Relaxed structures: I41/amd HfSiO4(100) on I-42d CuInSe2(101)

2 cells of HfSiO4(100) on 2 of CuInSe2(101), with [001] along [010]; the film is strained by −1.1% and −3.0% in the plane and +1.4% along its normal. The learned potential PET-MAD placed the film on the substrate, for up to three pairs of terminations. DFT then relaxed up to 6 Å on each side of the interface, with the rest of the substrate held and the rest of the film rigid, and the same atoms of each slab alone.

The interface (20 Cu, 24 Hf, 20 In, 96 O, 40 Se and 24 Si atoms), relaxed in r2SCAN+rVV10:
224
Lattice="5.7861 0 0 0 12.9748 0 0 0 60.48" pbc="T T F"
Se 1.609 2.059 7.447
Se 4.502 8.546 7.447
Cu 0.001 0.68 8.22
Cu 2.894 7.167 8.22
Cu 0.295 3.376 8.815
Cu 3.188 9.863 8.815
Se 1.304 5.729 8.994
Se 4.197 12.217 8.994
In 2.775 1.387 9.639
In 5.669 7.874 9.639
Se 4.431 3.284 10.453
Se 1.538 9.772 10.453
In 2.871 5.309 11.043
In 5.764 11.796 11.043
Se 1.455 0.802 11.845
Se 4.348 7.289 11.845
Cu 0 2.654 12.337
Cu 2.893 9.141 12.337
Se 1.272 4.598 12.984
Se 4.165 11.085 12.984
Cu 2.893 0.055 13.631
Cu 0 6.542 13.631
Se 4.34 1.922 14.122
Se 1.446 8.409 14.122
In 2.893 3.944 14.926
In 0 10.431 14.926
Se 4.514 5.888 15.574
Se 1.621 12.376 15.574
In 0 1.345 16.221
In 2.893 7.833 16.221
Se 1.446 3.368 17.025
Se 4.34 9.855 17.025
Cu 0 5.234 17.516
Cu 2.893 11.721 17.516
Se 4.165 0.691 18.163
Se 1.272 7.178 18.163
Cu 2.893 2.635 18.81
Cu 0 9.123 18.81
Se 4.34 4.502 19.301
Se 1.446 10.989 19.301
In 0 0.037 20.105
In 2.893 6.524 20.105
Se 1.621 1.981 20.752
Se 4.514 8.469 20.752
In 0 3.926 21.4
In 2.893 10.413 21.4
Se 1.446 5.948 22.203
Se 4.34 12.435 22.203
Cu 2.893 1.327 22.694
Cu 0 7.814 22.694
Se 4.165 3.271 23.342
Se 1.272 9.759 23.342
Cu 2.893 5.216 23.989
Cu 0 11.703 23.989
Se 1.446 0.595 24.48
Se 4.34 7.082 24.48
In 0 2.617 25.284
In 2.893 9.104 25.284
Se 1.621 4.561 25.931
Se 4.514 11.049 25.931
In 2.893 0.018 26.578
In 0 6.506 26.578
Se 4.268 2.067 27.351
Se 1.489 8.508 27.398
Cu 0.03 10.362 27.856
Cu 2.844 3.965 27.955
Se 4.176 5.899 28.521
Se 1.256 12.347 28.53
Cu 5.562 1.22 29.208
Cu 2.821 7.775 29.304
Se 1.136 3.208 29.508
Se 4.425 9.614 29.675
In 2.993 11.675 30.347
In 5.778 5.376 30.602
In 3.297 2.692 30.76
Se 4.544 0.556 31.26
Se 1.575 7.261 31.293
In 0.061 9.301 31.864
Se 3.706 4.805 32.006
Se 2.181 10.676 32.591
O 5.025 8.998 33.901
O 4.859 2.442 33.984
O 0.141 5.662 33.991
O 5.778 12.102 34.004
O 1.383 1.253 34.967
Si 0.261 2.429 35.049
O 3.622 6.868 34.951
O 1.415 7.752 35.029
O 3.55 0.347 35.06
O 1.4 3.606 35.065
Si 4.74 5.676 35.065
Si 0.287 8.909 35.14
Si 4.677 12.162 35.144
Hf 3.242 2.423 35.249
O 3.625 4.499 35.228
Hf 1.773 5.67 35.233
Hf 3.209 8.932 35.235
Hf 1.705 12.15 35.178
O 3.619 10.941 35.279
O 1.345 10.096 35.375
O 5.135 2.393 36.416
O 5.68 5.736 36.413
O 5.048 8.79 36.382
O 5.659 12.256 36.442
O 2.829 2.397 37.276
O 2.157 5.709 37.276
O 2.829 8.852 37.277
O 2.143 12.199 37.268
O 4.248 0.39 38.527
O 0.73 1.224 38.535
Si 1.789 2.424 38.509
Hf 4.689 2.418 38.496
O 0.745 3.642 38.486
O 4.246 4.455 38.485
Hf 0.298 5.672 38.494
Si 3.196 5.669 38.508
O 4.253 6.874 38.53
O 0.724 7.708 38.519
Si 1.786 8.909 38.506
Hf 4.677 8.907 38.506
O 0.73 10.118 38.47
O 4.236 10.94 38.474
Hf 0.303 12.165 38.495
Si 3.186 12.16 38.493
O 2.818 2.425 39.732
O 2.165 5.67 39.732
O 2.818 8.912 39.732
O 2.165 12.157 39.732
O 5.058 2.426 40.593
O 5.711 5.668 40.592
O 5.058 8.914 40.593
O 5.711 12.156 40.592
O 3.615 0.382 41.824
O 1.368 1.225 41.825
Si 0.303 2.426 41.825
Hf 3.208 2.426 41.825
O 1.369 3.626 41.825
O 3.613 4.471 41.826
Hf 1.775 5.669 41.825
Si 4.68 5.669 41.825
O 3.615 6.869 41.824
O 1.368 7.712 41.825
Si 0.303 8.913 41.825
Hf 3.208 8.913 41.825
O 1.369 10.113 41.825
O 3.613 10.958 41.826
Hf 1.775 12.157 41.825
Si 4.68 12.156 41.825
O 5.058 2.426 43.057
O 5.711 5.669 43.058
O 5.058 8.914 43.057
O 5.711 12.156 43.058
O 2.817 2.425 43.918
O 2.165 5.67 43.918
O 2.817 8.912 43.918
O 2.165 12.158 43.918
O 4.262 0.382 45.151
O 0.72 1.227 45.151
Si 1.787 2.425 45.151
Hf 4.668 2.426 45.151
O 0.722 3.625 45.15
O 4.261 4.469 45.151
Hf 0.315 5.669 45.151
Si 3.196 5.669 45.151
O 4.262 6.869 45.151
O 0.72 7.714 45.151
Si 1.787 8.913 45.151
Hf 4.668 8.913 45.151
O 0.722 10.113 45.15
O 4.261 10.956 45.151
Hf 0.315 12.157 45.151
Si 3.196 12.157 45.151
O 2.818 2.425 46.383
O 2.165 5.67 46.383
O 2.818 8.912 46.383
O 2.165 12.157 46.383
O 5.058 2.426 47.244
O 5.711 5.668 47.243
O 5.058 8.914 47.244
O 5.711 12.156 47.243
O 3.631 0.391 48.468
O 1.352 1.216 48.469
Si 0.299 2.425 48.47
Hf 3.188 2.426 48.485
O 1.351 3.635 48.47
O 3.63 4.459 48.47
Hf 1.794 5.669 48.485
Si 4.683 5.668 48.469
O 3.631 6.878 48.468
O 1.352 7.703 48.469
Si 0.299 8.912 48.47
Hf 3.188 8.913 48.485
O 1.351 10.122 48.47
O 3.63 10.947 48.47
Hf 1.794 12.157 48.485
Si 4.683 12.156 48.469
O 5.045 2.424 49.701
O 5.722 5.669 49.701
O 5.045 8.912 49.701
O 5.722 12.157 49.701
O 2.756 2.423 50.566
O 2.227 5.67 50.565
O 2.756 8.911 50.566
O 2.227 12.157 50.565
Hf 4.621 2.424 51.736
Hf 0.36 5.668 51.735
Hf 4.621 8.912 51.736
Hf 0.36 12.156 51.735
O 4.282 0.358 51.932
O 0.699 1.248 51.932
Si 1.829 2.424 51.93
O 0.7 3.601 51.929
O 4.284 4.491 51.931
Si 3.153 5.668 51.93
O 4.282 6.846 51.932
O 0.699 7.735 51.932
Si 1.829 8.911 51.93
O 0.7 10.088 51.929
O 4.284 10.978 51.931
Si 3.153 12.155 51.93
O 3.001 2.426 53.009
O 1.981 5.668 53.009
O 3.001 8.913 53.009
O 1.981 12.155 53.009

The strained slab of I41/amd HfSiO4(100) alone (24 Hf, 96 O and 24 Si atoms), relaxed in r2SCAN+rVV10:
144
Lattice="5.7861 0 0 0 12.9748 0 0 0 33.6" pbc="T T F"
O 4.833 2.425 7.285
O 0.079 5.669 7.285
O 4.833 8.913 7.285
O 0.079 12.156 7.285
O 3.555 0.357 8.362
O 1.357 1.25 8.362
Si 0.226 2.425 8.359
O 1.357 3.601 8.361
O 3.555 4.494 8.361
Si 4.686 5.669 8.359
O 3.555 6.844 8.362
O 1.357 7.738 8.362
Si 0.225 8.913 8.359
O 1.357 10.088 8.361
O 3.555 10.982 8.361
Si 4.687 12.156 8.359
Hf 3.211 2.425 8.551
Hf 1.701 5.669 8.551
Hf 3.211 8.913 8.551
Hf 1.701 12.156 8.551
O 5.087 2.426 9.724
O 5.611 5.669 9.724
O 5.087 8.913 9.724
O 5.612 12.156 9.724
O 2.798 2.426 10.588
O 2.113 5.669 10.588
O 2.798 8.913 10.588
O 2.113 12.157 10.588
O 4.21 0.392 11.815
O 0.701 1.215 11.816
Si 1.755 2.426 11.819
Hf 4.654 2.426 11.805
O 0.702 3.636 11.816
O 4.21 4.459 11.816
Hf 0.258 5.669 11.805
Si 3.157 5.67 11.819
O 4.21 6.88 11.815
O 0.701 7.703 11.816
Si 1.755 8.913 11.819
Hf 4.654 8.913 11.805
O 0.702 10.123 11.816
O 4.21 10.947 11.816
Hf 0.258 12.157 11.805
Si 3.157 12.157 11.819
O 2.783 2.425 13.045
O 2.129 5.67 13.044
O 2.783 8.913 13.045
O 2.129 12.158 13.044
O 5.023 2.427 13.905
O 5.675 5.669 13.905
O 5.023 8.914 13.905
O 5.675 12.156 13.905
O 3.58 0.382 15.137
O 1.332 1.225 15.138
Si 0.268 2.426 15.138
Hf 3.173 2.426 15.138
O 1.333 3.626 15.138
O 3.578 4.471 15.138
Hf 1.74 5.67 15.138
Si 4.645 5.669 15.138
O 3.58 6.869 15.137
O 1.332 7.713 15.138
Si 0.268 8.914 15.138
Hf 3.173 8.913 15.138
O 1.333 10.113 15.138
O 3.578 10.958 15.138
Hf 1.74 12.157 15.138
Si 4.645 12.157 15.138
O 5.022 2.427 16.37
O 5.676 5.669 16.37
O 5.022 8.914 16.37
O 5.676 12.156 16.37
O 2.782 2.425 17.23
O 2.13 5.671 17.231
O 2.782 8.912 17.23
O 2.13 12.158 17.231
O 4.226 0.382 18.463
O 0.685 1.227 18.464
Si 1.752 2.426 18.463
Hf 4.633 2.426 18.463
O 0.687 3.626 18.463
O 4.225 4.469 18.463
Hf 0.28 5.67 18.463
Si 3.161 5.67 18.463
O 4.226 6.87 18.463
O 0.685 7.715 18.464
Si 1.752 8.913 18.463
Hf 4.633 8.913 18.463
O 0.687 10.113 18.463
O 4.225 10.957 18.463
Hf 0.28 12.157 18.463
Si 3.161 12.157 18.463
O 2.783 2.425 19.696
O 2.129 5.67 19.696
O 2.783 8.913 19.696
O 2.129 12.158 19.696
O 5.023 2.427 20.556
O 5.675 5.669 20.556
O 5.023 8.914 20.556
O 5.675 12.156 20.556
O 3.595 0.391 21.781
O 1.316 1.216 21.782
Si 0.264 2.425 21.783
Hf 3.153 2.426 21.798
O 1.316 3.635 21.783
O 3.595 4.46 21.783
Hf 1.759 5.67 21.798
Si 4.648 5.669 21.782
O 3.595 6.879 21.781
O 1.316 7.703 21.782
Si 0.264 8.912 21.783
Hf 3.153 8.913 21.798
O 1.316 10.123 21.783
O 3.595 10.947 21.783
Hf 1.759 12.157 21.798
Si 4.648 12.156 21.782
O 5.009 2.425 23.014
O 5.687 5.67 23.014
O 5.009 8.912 23.014
O 5.687 12.157 23.014
O 2.721 2.424 23.878
O 2.192 5.67 23.878
O 2.721 8.911 23.878
O 2.192 12.157 23.878
Hf 4.586 2.425 25.049
Hf 0.325 5.669 25.048
Hf 4.586 8.912 25.049
Hf 0.325 12.156 25.048
O 4.247 0.359 25.244
O 0.663 1.248 25.245
Si 1.794 2.424 25.243
O 0.665 3.601 25.242
O 4.249 4.491 25.243
Si 3.118 5.668 25.243
O 4.247 6.846 25.244
O 0.663 7.736 25.245
Si 1.794 8.911 25.243
O 0.665 10.089 25.242
O 4.249 10.979 25.243
Si 3.118 12.155 25.243
O 2.966 2.426 26.322
O 1.946 5.668 26.321
O 2.966 8.914 26.322
O 1.946 12.156 26.321

The interface (20 Cu, 24 Hf, 20 In, 96 O, 40 Se and 24 Si atoms), relaxed in r2SCAN+rVV10:
224
Lattice="5.7861 0 0 0 12.9748 0 0 0 60.48" pbc="T T F"
Se 1.385 5.8 7.247
Se 4.278 12.288 7.247
Se 4.601 3.359 8.415
Se 1.708 9.846 8.415
In 3.33 1.174 8.623
In 0.437 7.661 8.623
In 2.916 5.156 9.19
In 0.023 11.643 9.19
Se 1.32 0.78 10.151
Se 4.214 7.267 10.151
Cu 5.642 2.715 10.472
Cu 2.749 9.202 10.472
Se 1.292 4.567 11.185
Se 4.185 11.055 11.185
Cu 2.911 0.029 11.814
Cu 0.018 6.517 11.814
Se 4.328 1.921 12.342
Se 1.435 8.408 12.342
In 2.893 3.944 13.136
In 0 10.431 13.136
Se 4.514 5.888 13.784
Se 1.621 12.376 13.784
In 0 1.345 14.431
In 2.893 7.833 14.431
Se 1.446 3.368 15.235
Se 4.34 9.855 15.235
Cu 0 5.234 15.726
Cu 2.893 11.721 15.726
Se 4.165 0.691 16.373
Se 1.272 7.178 16.373
Cu 2.893 2.635 17.02
Cu 0 9.123 17.02
Se 4.34 4.502 17.511
Se 1.446 10.989 17.511
In 0 0.037 18.315
In 2.893 6.524 18.315
Se 1.621 1.981 18.962
Se 4.514 8.469 18.962
In 0 3.926 19.61
In 2.893 10.413 19.61
Se 1.446 5.948 20.414
Se 4.34 12.435 20.414
Cu 2.893 1.327 20.905
Cu 0 7.814 20.905
Se 4.165 3.271 21.552
Se 1.272 9.759 21.552
Cu 2.893 5.216 22.199
Cu 0 11.703 22.199
Se 1.446 0.595 22.69
Se 4.34 7.082 22.69
In 0 2.617 23.494
In 2.893 9.104 23.494
Se 1.621 4.561 24.141
Se 4.514 11.049 24.141
In 2.893 0.018 24.789
In 0 6.506 24.789
Se 4.34 2.041 25.592
Se 1.446 8.528 25.592
Cu 2.893 3.907 26.083
Cu 0 10.395 26.083
Se 4.165 5.851 26.731
Se 1.272 12.339 26.731
Cu 5.783 1.304 27.374
Cu 2.911 7.806 27.364
Se 1.406 3.201 27.815
Se 4.369 9.652 27.907
In 5.761 5.196 28.709
In 2.87 11.642 28.674
Se 4.421 0.677 29.252
Se 1.6 7.191 29.3
In 2.786 2.644 29.966
In 5.747 9.089 30.065
Cu 0.362 0.222 30.737
Se 4.097 4.836 30.729
Se 1.487 11.079 30.837
Cu 3.117 7.22 31.074
Cu 5.705 3.433 31.431
Se 1.417 1.868 31.96
Cu 2.876 9.686 32.098
Se 4.747 8.308 32.307
O 1.675 0.018 34.203
O 2.738 3.376 34.198
O 1.698 6.61 34.164
O 2.62 9.832 34.169
O 3.988 1.265 35.243
O 0.414 4.511 35.244
O 4.006 5.418 35.233
O 3.988 11.881 35.234
Si 2.862 0.081 35.264
O 0.428 2.152 35.276
Si 1.548 3.341 35.26
Si 2.858 6.576 35.261
O 3.957 7.772 35.348
Si 1.501 9.828 35.309
O 0.375 10.992 35.293
Hf 0.052 0.091 35.448
Hf 4.354 3.343 35.438
Hf 0.053 6.581 35.418
O 0.407 8.636 35.376
Hf 4.339 9.812 35.426
O 1.944 0.095 36.628
O 2.473 3.342 36.622
O 1.921 6.53 36.61
O 2.483 9.86 36.613
O 5.431 0.089 37.48
O 4.758 3.341 37.478
O 5.436 6.562 37.473
O 4.748 9.839 37.475
Hf 1.506 0.094 38.699
Si 4.391 0.093 38.713
O 3.342 1.305 38.71
O 1.063 2.124 38.706
Si 0.012 3.336 38.71
Hf 2.9 3.338 38.696
O 1.067 4.544 38.715
O 3.339 5.371 38.712
Hf 1.503 6.576 38.688
Si 4.396 6.579 38.704
O 3.341 7.79 38.693
O 1.063 8.614 38.69
Si 0.008 9.825 38.703
Hf 2.901 9.825 38.699
O 1.064 11.034 38.706
O 3.338 11.859 38.717
O 5.422 0.092 39.935
O 4.769 3.337 39.934
O 5.422 6.58 39.935
O 4.769 9.825 39.934
O 1.876 0.094 40.795
O 2.529 3.336 40.795
O 1.876 6.581 40.795
O 2.529 9.823 40.795
Hf 0.026 0.093 42.027
Si 2.908 0.093 42.028
O 3.973 1.293 42.027
O 0.431 2.138 42.028
Si 1.498 3.337 42.028
Hf 4.379 3.337 42.027
O 0.433 4.536 42.027
O 3.972 5.38 42.027
Hf 0.026 6.58 42.027
Si 2.908 6.58 42.028
O 3.973 7.78 42.027
O 0.431 8.625 42.028
Si 1.498 9.824 42.028
Hf 4.379 9.824 42.027
O 0.433 11.024 42.027
O 3.972 11.867 42.027
O 1.876 0.094 43.26
O 2.529 3.336 43.26
O 1.876 6.581 43.26
O 2.529 9.823 43.26
O 5.422 0.092 44.12
O 4.769 3.338 44.121
O 5.422 6.58 44.12
O 4.769 9.825 44.121
Hf 1.486 0.093 45.353
Si 4.391 0.093 45.353
O 3.326 1.293 45.352
O 1.079 2.136 45.353
Si 0.014 3.337 45.353
Hf 2.919 3.337 45.353
O 1.08 4.537 45.353
O 3.325 5.382 45.353
Hf 1.486 6.58 45.353
Si 4.391 6.58 45.353
O 3.326 7.78 45.352
O 1.079 8.623 45.353
Si 0.014 9.824 45.353
Hf 2.919 9.824 45.353
O 1.08 11.024 45.353
O 3.325 11.869 45.353
O 5.422 0.092 46.586
O 4.769 3.337 46.585
O 5.422 6.58 46.586
O 4.769 9.825 46.585
O 1.876 0.094 47.446
O 2.529 3.336 47.446
O 1.876 6.581 47.446
O 2.529 9.823 47.446
Hf 0.006 0.093 48.688
Si 2.903 0.092 48.673
O 3.956 1.302 48.673
O 0.448 2.127 48.673
Si 1.501 3.336 48.672
Hf 4.399 3.337 48.688
O 0.449 4.545 48.671
O 3.956 5.37 48.672
Hf 0.006 6.58 48.688
Si 2.903 6.58 48.673
O 3.956 7.79 48.673
O 0.448 8.614 48.673
Si 1.501 9.823 48.672
Hf 4.399 9.824 48.688
O 0.449 11.033 48.671
O 3.956 11.858 48.672
O 1.863 0.092 49.904
O 2.541 3.337 49.903
O 1.863 6.579 49.904
O 2.541 9.824 49.903
O 5.361 0.091 50.768
O 4.832 3.337 50.767
O 5.361 6.578 50.768
O 4.832 9.824 50.767
Hf 1.44 0.092 51.938
Hf 2.964 3.336 51.937
Hf 1.44 6.579 51.938
Hf 2.964 9.823 51.937
Si 4.434 0.091 52.133
O 3.304 1.268 52.132
O 1.102 2.159 52.133
Si 5.758 3.335 52.133
O 1.101 4.513 52.134
O 3.303 5.403 52.135
Si 4.434 6.579 52.133
O 3.304 7.756 52.132
O 1.102 8.646 52.133
Si 5.758 9.822 52.133
O 1.101 11.001 52.134
O 3.303 11.89 52.135
O 5.605 0.093 53.212
O 4.585 3.335 53.211
O 5.605 6.581 53.212
O 4.585 9.823 53.211
